Relaxed surfaces of Th4As3Au (Cmcm)

Miller indices refer to the conventional cell with roughly a = 4.2 Å, b = 47.8 Å, c = 4.3 Å. A slab's termination, or an adsorbate's site, needn't be the most stable one. Unless it was free, the lattice is the bulk crystal's, which may come from another functional.

A (010) slab (6 As, 2 Au and 8 Th atoms), relaxed in r2SCAN+rVV10:
16
Lattice="4.1821 0 0 0 4.2811 0 0 0 36.6006" pbc="T T F"
As 0 1.07 7.695
Th 2.091 3.211 8.014
Th 0 1.07 10.821
As 2.091 3.211 10.885
As 0 1.07 13.774
Th 2.091 3.211 13.846
Th 0 1.07 16.686
Au 2.091 3.211 17.269
Au 2.091 1.07 19.331
Th 0 3.211 19.914
Th 2.091 1.07 22.755
As 0 3.211 22.827
As 2.091 1.07 25.716
Th 0 3.211 25.78
Th 2.091 1.07 28.587
As 0 3.211 28.905

A (101) slab (42 As, 14 Au and 56 Th atoms), relaxed in r2SCAN+rVV10:
112
Lattice="5.9848 0 0 0 47.9493 0 0 0 24.5948" pbc="T T F"
As 3.641 4.535 7.635
As 0.649 19.44 7.635
As 0.71 7.477 7.692
As 3.729 10.492 7.662
As 0.737 13.483 7.662
As 3.702 16.498 7.692
Au 0.259 1.072 7.994
Th 3.274 1.63 7.986
Th 0.644 4.475 8.014
Th 3.699 7.499 7.96
Th 0.737 10.492 7.965
Th 3.729 13.483 7.965
Th 0.707 16.476 7.96
Th 3.636 19.5 8.014
Th 0.281 22.344 7.986
Au 3.251 22.902 7.994
As 2.239 28.543 9.13
As 5.232 43.38 9.13
As 5.263 31.462 9.165
As 2.281 34.477 9.153
As 5.274 37.447 9.153
As 2.271 40.462 9.165
Au 5.114 25.074 9.265
Au 2.122 46.85 9.265
Th 2.128 25.614 9.368
Th 5.12 46.31 9.368
Th 5.23 28.461 9.463
Th 2.272 31.49 9.46
Th 5.273 34.46 9.462
Th 2.281 37.464 9.462
Th 5.264 40.434 9.46
Th 2.238 43.463 9.463
Au 3.724 0.95 10.774
Th 0.728 1.679 10.833
Th 3.691 4.413 10.774
Th 0.758 7.513 10.797
As 3.75 7.459 10.824
As 0.775 10.493 10.842
Th 3.767 10.494 10.773
Th 0.774 13.48 10.773
As 3.767 13.481 10.842
As 0.758 16.516 10.824
Th 3.75 16.462 10.797
Th 0.698 19.561 10.774
Th 3.72 22.296 10.833
Au 0.732 23.024 10.774
As 0.698 4.596 10.869
As 3.691 19.379 10.869
Au 2.297 24.941 12.297
Th 5.289 25.588 12.297
Th 2.297 28.373 12.297
As 5.289 28.527 12.297
As 2.297 31.424 12.297
Th 5.289 31.471 12.297
Th 2.297 34.461 12.297
As 5.289 34.465 12.297
As 2.297 37.459 12.297
Th 5.289 37.463 12.297
Th 2.297 40.453 12.297
As 5.289 40.5 12.297
As 2.297 43.397 12.297
Th 5.289 43.551 12.297
Th 2.297 46.336 12.297
Au 5.289 46.982 12.297
As 3.895 4.596 13.726
As 0.903 19.379 13.726
Au 0.869 0.95 13.82
Th 3.866 1.679 13.762
Th 0.903 4.413 13.821
As 0.844 7.459 13.771
Th 3.836 7.513 13.797
Th 0.827 10.494 13.821
As 3.819 10.493 13.752
As 0.826 13.481 13.752
Th 3.819 13.48 13.821
Th 0.843 16.462 13.797
As 3.836 16.516 13.771
Th 3.895 19.561 13.821
Th 0.873 22.296 13.762
Au 3.861 23.024 13.82
Th 5.348 28.461 15.131
Th 2.322 31.49 15.134
Th 5.305 34.46 15.133
Th 2.313 37.464 15.133
Th 5.314 40.434 15.134
Th 2.356 43.463 15.131
Th 2.466 25.614 15.227
Th 5.458 46.31 15.227
Au 5.464 25.074 15.33
Au 2.472 46.85 15.33
As 5.315 31.462 15.43
As 2.312 34.477 15.442
As 5.305 37.447 15.442
As 2.323 40.462 15.43
As 2.354 28.543 15.465
As 5.347 43.38 15.465
Au 4.335 1.072 16.601
Th 1.32 1.63 16.608
Th 3.95 4.475 16.581
Th 0.895 7.499 16.635
Th 3.857 10.492 16.629
Th 0.864 13.483 16.629
Th 3.887 16.476 16.635
Th 0.957 19.5 16.581
Th 4.312 22.344 16.608
Au 1.343 22.902 16.601
As 3.884 7.477 16.903
As 0.864 10.492 16.933
As 3.857 13.483 16.933
As 0.891 16.498 16.903
As 0.952 4.535 16.96
As 3.945 19.44 16.96

A (111) slab (24 As, 8 Au and 32 Th atoms), relaxed in r2SCAN+rVV10:
64
Lattice="5.9848 0 0 1.4612 24.0213 0 0 0 25.9444" pbc="T T F"
As 3.616 4.658 7.944
Au 0.287 1.207 8.033
Th 3.306 1.744 8.075
As 0.694 7.584 8.141
Th 0.617 4.581 8.309
As 3.734 10.591 8.272
Th 3.685 7.592 8.421
As 6.758 13.567 8.42
Th 0.742 10.568 8.573
As 3.775 16.579 8.6
Th 3.765 13.559 8.721
As 6.744 19.501 8.679
Th 6.769 16.535 8.863
Th 3.752 19.582 9.044
Au 3.655 22.962 9.049
Th 6.646 22.41 9.165
Au 3.639 0.933 10.863
Th 0.652 1.609 10.926
Th 3.644 4.349 11.075
As 0.653 4.516 11.17
Th 0.72 7.439 11.248
As 3.711 7.382 11.281
As 0.767 10.416 11.445
Th 3.759 10.417 11.38
Th 6.783 13.403 11.53
As 3.791 13.405 11.592
Th 3.815 16.395 11.691
As 6.809 16.437 11.728
Th 6.807 19.481 11.834
As 3.819 19.318 11.899
Th 3.809 22.25 12.01
Au 6.814 22.907 12.081
Au 0.772 0.741 13.864
Th 3.777 1.399 13.934
As 3.767 4.33 14.045
Th 0.779 4.168 14.111
As 0.777 7.211 14.216
Th 3.771 7.254 14.253
Th 0.802 10.245 14.415
As 3.795 10.244 14.352
As 0.834 13.233 14.499
Th 3.827 13.231 14.565
Th 6.866 16.21 14.697
As 3.875 16.267 14.663
As 6.933 19.133 14.774
Th 3.942 19.299 14.87
Th 6.934 22.04 15.019
Au 3.947 22.716 15.082
Th 0.94 1.239 16.779
Au 3.931 0.687 16.896
Th 3.834 4.067 16.9
Th 0.817 7.114 17.082
Th 3.82 10.09 17.223
As 0.842 4.148 17.265
As 3.811 7.069 17.345
Th 0.859 13.081 17.371
As 0.828 10.081 17.524
Th 3.901 16.057 17.523
Th 6.969 19.067 17.636
As 3.852 13.058 17.672
As 6.892 16.065 17.803
Th 4.28 21.905 17.87
Au 7.299 22.441 17.911
As 3.97 18.991 18

A (131) slab (24 As, 8 Au and 32 Th atoms), relaxed in r2SCAN+rVV10 with the first 24 atoms held:
64
Lattice="5.9848 0 0 -1.6011 24.391 0 0 0 27.8522" pbc="T T F"
Th 3.618 22.914 11.733
Au 0.626 23.535 11.849
As 0.696 7.747 11.937
Th 3.688 7.785 11.944
Th 0.696 10.723 12.494
As 3.688 10.724 12.495
As 0.696 13.667 13.045
Th 3.688 13.668 13.046
Th 0.696 16.606 13.596
As 3.688 16.644 13.603
Au 3.758 0.856 13.691
Th 0.766 1.477 13.807
As 0.696 19.489 14.135
Th 3.688 19.628 14.161
Th 3.758 4.213 14.319
As 0.766 4.351 14.345
Th 0.696 22.363 14.673
Au 3.688 22.985 14.789
Th 0.766 7.234 14.885
As 3.758 7.197 14.878
As 0.766 10.174 15.435
Th 3.758 10.173 15.435
Th 0.766 13.117 15.986
As 3.758 13.117 15.986
Au 3.133 2.167 8.003
Th 0.192 2.64 8.044
As 0.563 5.514 8.324
Th 3.548 5.373 8.649
As 3.624 8.368 8.879
Th 0.3 23.747 8.926
Au 3.286 24.339 9.008
Th 0.631 8.353 9.148
As 0.666 11.328 9.424
Th 3.66 11.258 9.688
As 3.67 14.242 9.97
Th 0.678 14.206 10.239
As 0.685 17.197 10.521
Au 0.742 1.517 10.728
Th 3.678 17.121 10.785
Th 3.691 2.073 10.953
As 3.663 20.056 11.066
Th 0.671 20.091 11.331
Th 0.612 4.775 11.396
As 3.603 4.929 11.462
As 0.746 16.118 16.501
Th 3.739 16.086 16.539
Au 0.833 0.426 16.727
Th 3.836 0.955 16.657
Th 0.794 3.724 17.136
As 3.749 19.046 17.083
Th 0.769 19.097 17.106
As 3.788 3.768 17.476
Th 4.071 21.954 17.485
Au 1.109 22.462 17.568
Th 3.769 6.712 17.691
As 0.779 6.632 17.935
Th 0.773 9.62 18.239
As 3.766 9.578 18.511
Th 3.764 12.544 18.784
As 0.772 12.488 19.06
Th 0.773 15.477 19.28
As 3.767 15.397 19.594
Th 3.779 18.235 19.802
As 0.786 18.357 20.052
